Relaxed structures: Cu11Sb3 with Zn on 3 of 6 Sb sites

The cell and atoms relaxed within their starting symmetry. The learned potential PET-MAD chose the sites of any additives.

The crystal (Cu22Sb3Zn3), relaxed in r2SCAN:
28
Lattice="6.2515 -0.1449 0.0174 0.5386 6.2315 0.0047 1.7235 1.5259 9.2273" pbc="T T T"
Zn 1.414 4.144 0.008
Cu 0.629 0.498 0.053
Cu 6.048 2.479 1.319
Cu 5.757 5.044 1.309
Cu 2.168 2.001 1.362
Cu 3.002 5.66 1.371
Zn 0.54 0.488 2.685
Cu 4.233 0.836 2.72
Sb 3.976 3.559 2.657
Cu 1.34 4.128 2.697
Cu 2.219 1.973 3.904
Cu 5.994 2.42 3.978
Cu 5.705 5.096 4.009
Cu 3.058 5.681 4.018
Cu 4.3 0.895 5.236
Cu 4.043 3.626 5.302
Cu 1.369 4.164 5.257
Cu 7.31 6.549 5.289
Cu 5.879 2.436 6.511
Sb 2.301 2.05 6.551
Zn 5.673 5.057 6.589
Cu 3.103 5.601 6.559
Cu 7.707 4.077 7.949
Cu 7.346 6.511 7.884
Cu 4.815 7.088 7.881
Cu 3.96 3.648 7.956
Sb 5.954 2.441 9.234
Cu 5.681 5.14 9.191
